Relaxed point defects in Ag2HgGeSe4 (I-4)

Each is one defect in a periodic cell, named by the atoms that it adds and removes. Nearby atoms may have rearranged, and its site needn't be the most stable one. Unless it was free, the lattice is the bulk crystal's, which may come from another functional.

Ge in place of one Hg atom (Ag12Ge7Hg5Se24, charge +2), relaxed in r2SCAN+rVV10:
48
Lattice="3.0144 -9.0432 -5.757 3.0144 9.0432 -5.757 9.0432 -3.0144 5.757" pbc="T T T"
Ag 6.051 -2.963 -8.519
Ag 6.021 2.983 -8.534
Se 4.355 -4.601 -7.293
Se 7.601 -1.31 -7.083
Se 4.486 1.273 -7.147
Hg 5.971 -6.029 -5.781
Ge 6.026 -0.003 -5.756
Ag 3.071 3.065 -5.776
Ag 9.152 -3.047 -5.71
Se 4.734 -1.539 -4.377
Se 7.303 1.568 -4.38
Se 4.563 -7.664 -4.197
Se 7.467 -4.406 -4.244
Se 13.519 -4.443 -4.241
Se 10.765 -1.631 -4.185
Se 4.582 4.451 -4.191
Ag 3.031 -0.013 -2.958
Ag 9.009 -0.005 -2.967
Ag 9.047 -6.076 -2.892
Ge 12.072 -3.143 -2.897
Ge 6.14 -2.998 -2.893
Ge 5.903 3.001 -2.862
Ag 9.073 5.973 -2.866
Ge 6.011 -8.942 -2.835
Se 10.714 -10.495 -1.584
Se 4.636 -4.307 -1.603
Se 1.361 -1.572 -1.622
Se 10.691 1.54 -1.621
Se 7.396 4.353 -1.584
Se 7.407 -7.608 -1.478
Se 10.639 -4.436 -1.543
Se 7.385 -1.518 -1.532
Se 4.629 1.537 -1.511
Ag 5.941 -6 -0.066
Hg 9.168 -9.037 -0.036
Ag 12.036 -5.982 0.006
Hg 9.015 -2.972 0.02
Hg 2.969 -2.925 -0.026
Ag 0.017 -0.022 -0.02
Hg 9.065 2.927 -0.022
Ag 5.936 -0.08 0.119
Se 7.605 -4.705 1.479
Se 10.487 -1.346 1.497
Se 7.617 1.338 1.521
Se 10.536 -7.417 1.567
Se 4.334 -1.412 1.684
Ge 9.043 -6.05 2.825
Ge 9.057 -0.01 2.852

Hg in place of one Ag atom (Ag23Ge12Hg13Se48, charge +1), relaxed in r2SCAN+rVV10:
96
Lattice="-9.0432 -9.0432 -5.757 9.0432 -9.0432 -5.757 6.0288 -6.0288 11.514" pbc="T T T"
Hg 0.009 -18.075 -11.499
Se 1.647 -16.654 -9.966
Ag -0.027 -15.051 -8.625
Se 1.647 -19.512 -7.287
Se -4.372 -13.482 -7.316
Se 1.65 -13.482 -7.303
Ag -3.009 -15.069 -5.752
Ag 3.01 -15.072 -5.758
Hg 0.004 -12.053 -5.76
Hg 5.981 -12.105 -5.818
Ag -3.006 -9.044 -5.758
Ag 2.999 -9.037 -5.752
Hg 0.004 -18.085 -5.744
Hg -5.961 -12.116 -5.7
Se 4.614 -19.747 -4.212
Se 1.424 -16.443 -4.217
Se -1.407 -13.703 -4.225
Se 4.607 -13.701 -4.22
Se 7.416 -10.462 -4.197
Se -4.597 -10.407 -4.216
Se 1.417 -10.414 -4.214
Se -1.412 -7.673 -4.225
Se 4.605 -7.678 -4.224
Ag 3.018 -18.093 -2.88
Ge 0.007 -15.072 -2.885
Ge 6.03 -15.074 -2.89
Ag -3.002 -12.07 -2.87
Ag 3.017 -12.058 -2.875
Ge -6.023 -9.075 -2.867
Ge -0.001 -9.044 -2.885
Ge 6.022 -9.011 -2.865
Ag -3.022 -6.051 -2.878
Ag 3.002 -6.027 -2.878
Ag 9.073 -12.085 -2.85
Se 4.618 -22.49 -1.56
Se -1.355 -16.497 -1.551
Se 4.662 -16.488 -1.554
Se 4.68 -10.462 -1.556
Se 1.374 -13.661 -1.543
Se 7.387 -13.655 -1.544
Se -1.362 -10.462 -1.542
Se -4.68 -7.635 -1.541
Se 1.366 -7.631 -1.544
Se 7.409 -7.623 -1.535
Se -1.365 -4.442 -1.546
Ag 6.031 -18.074 -0.014
Hg -3 -15.074 -0.027
Hg 3.021 -15.07 -0.01
Hg 9.043 -15.068 -0.009
Ag 0.013 -12.059 -0.013
Ag 6.03 -12.054 -0.005
Hg -3.01 -9.05 -0.007
Hg 3.025 -9.035 -0.014
Ag 0 -6.037 -0.005
Se 4.438 -19.438 1.529
Se 1.595 -16.719 1.528
Se 7.62 -16.712 1.527
Se -1.583 -13.436 1.53
Se 4.441 -13.429 1.529
Se 10.459 -13.426 1.543
Se 1.609 -10.69 1.522
Se 7.63 -10.696 1.531
Se -1.6 -7.401 1.529
Se 4.442 -7.402 1.54
Se 1.596 -4.674 1.534
Ge 3.018 -18.069 2.873
Ge 9.024 -18.085 2.866
Ag 0.012 -15.07 2.866
Ag 6.03 -15.072 2.88
Ag 12.029 -15.102 2.868
Ge -2.981 -12.054 2.855
Ge 3.029 -12.056 2.859
Ge 9.037 -12.061 2.879
Ag 6.038 -9.054 2.876
Ag 0.013 -9.043 2.862
Ge 3.021 -6.041 2.878
Se 4.384 -16.667 4.219
Se 10.384 -16.669 4.223
Se 1.667 -13.486 4.202
Se 7.674 -13.474 4.219
Se -1.651 -10.632 4.212
Se 4.383 -10.643 4.212
Se 10.407 -10.637 4.209
Se 1.649 -7.451 4.217
Se 4.377 -4.615 4.215
Hg 0.074 -11.991 5.672
Ag 3.013 -9.051 5.749
Hg 6.029 -12.055 5.751
Hg 12.005 -12.006 5.804
Ag 9.039 -9.047 5.756
Ag 3.02 -3.025 5.767
Se 1.423 -10.413 7.309
Se 7.441 -10.397 7.303
Se 4.604 -7.66 7.284
Ge 5.994 -9.047 8.615
Se 7.439 -7.668 9.97

Ag in place of one Hg atom (Ag25Ge12Hg11Se48, charge -1), relaxed in r2SCAN+rVV10:
96
Lattice="-9.0432 -9.0432 -5.757 9.0432 -9.0432 -5.757 6.0288 -6.0288 11.514" pbc="T T T"
Se 1.601 -16.735 -9.962
Ag -0.036 -15.11 -8.609
Se 1.617 -19.451 -7.27
Se -4.382 -13.482 -7.299
Se 1.648 -13.498 -7.3
Ag -2.986 -15.095 -5.788
Hg -6.02 -12.054 -5.758
Hg -0.007 -12.091 -5.757
Ag 3.013 -9.058 -5.754
Ag 2.983 -15.104 -5.72
Hg 6.04 -12.03 -5.735
Ag 9.029 -9.044 -5.741
Se 4.599 -19.755 -4.227
Se 1.369 -16.476 -4.239
Se -1.419 -13.718 -4.206
Se 4.617 -13.714 -4.232
Se -4.592 -10.42 -4.226
Se 1.405 -10.425 -4.22
Se 7.442 -10.409 -4.197
Se -1.417 -7.68 -4.22
Se 4.602 -7.681 -4.238
Ag 3.001 -18.073 -2.911
Ge 0.043 -15.088 -2.896
Ge 6.031 -15.067 -2.879
Ag -3.015 -12.082 -2.874
Ag 3.02 -12.07 -2.881
Ag 9.087 -12.04 -2.852
Ge -6.037 -9.09 -2.864
Ge -0.004 -9.052 -2.879
Ge 6.037 -9.004 -2.863
Ag -3.028 -6.043 -2.873
Ag 3.012 -6.043 -2.885
Se -1.363 -16.494 -1.566
Se 4.663 -10.466 -1.559
Se 4.658 -22.526 -1.54
Se 4.669 -16.495 -1.546
Se 1.363 -13.644 -1.527
Se 7.391 -13.644 -1.546
Se -1.373 -10.461 -1.536
Se 7.417 -7.681 -1.512
Se -4.677 -7.627 -1.545
Se 1.36 -7.638 -1.534
Se -1.382 -4.427 -1.546
Ag 6.024 -18.099 -0.002
Hg 3.013 -15.076 -0.018
Hg 9.043 -15.051 -0.001
Ag -0.012 -12.065 0.006
Ag 6.041 -12.034 0.017
Ag 12.001 -12.042 -0.029
Hg -3.042 -9.039 -0.008
Hg 3.047 -9.048 -0.007
Ag 9.034 -9.048 0.008
Ag -0.014 -6.023 -0.004
Se 4.427 -19.467 1.538
Se 1.595 -16.729 1.528
Se 7.627 -16.725 1.531
Se -1.609 -13.439 1.537
Se 4.425 -13.428 1.532
Se 1.599 -10.69 1.533
Se 7.663 -10.674 1.51
Se -1.605 -7.403 1.535
Se 4.447 -7.395 1.544
Se 1.597 -4.669 1.533
Se 10.452 -13.429 1.557
Ge 3.011 -18.096 2.871
Ge 9.03 -18.102 2.877
Ag -0.007 -15.087 2.87
Ag 6.024 -15.078 2.873
Ag 12.041 -15.083 2.881
Ge -3.024 -12.067 2.873
Ge 3.007 -12.066 2.873
Ge 8.995 -12.049 2.863
Ag -0.006 -9.052 2.874
Ag 6.037 -9.098 2.858
Ge 3.016 -6.036 2.873
Se 4.383 -16.684 4.21
Se 10.398 -16.69 4.216
Se 1.641 -13.484 4.207
Se 7.673 -13.5 4.226
Se -1.649 -10.656 4.214
Se 4.359 -10.648 4.226
Se 10.397 -10.648 4.2
Se 1.64 -7.446 4.214
Se 4.361 -4.619 4.23
Ag 3.016 -15.077 5.746
Hg 6.035 -12.068 5.74
Hg 12.033 -12.051 5.738
Ag 9.032 -9.046 5.737
Hg 6.047 -6.049 5.718
Hg -0.017 -12.089 5.766
Ag 3.002 -9.034 5.769
Se 1.408 -10.419 7.292
Se 7.44 -10.413 7.293
Se 4.616 -7.669 7.296
Ge 6.023 -9.047 8.634
Se 7.383 -7.63 9.98
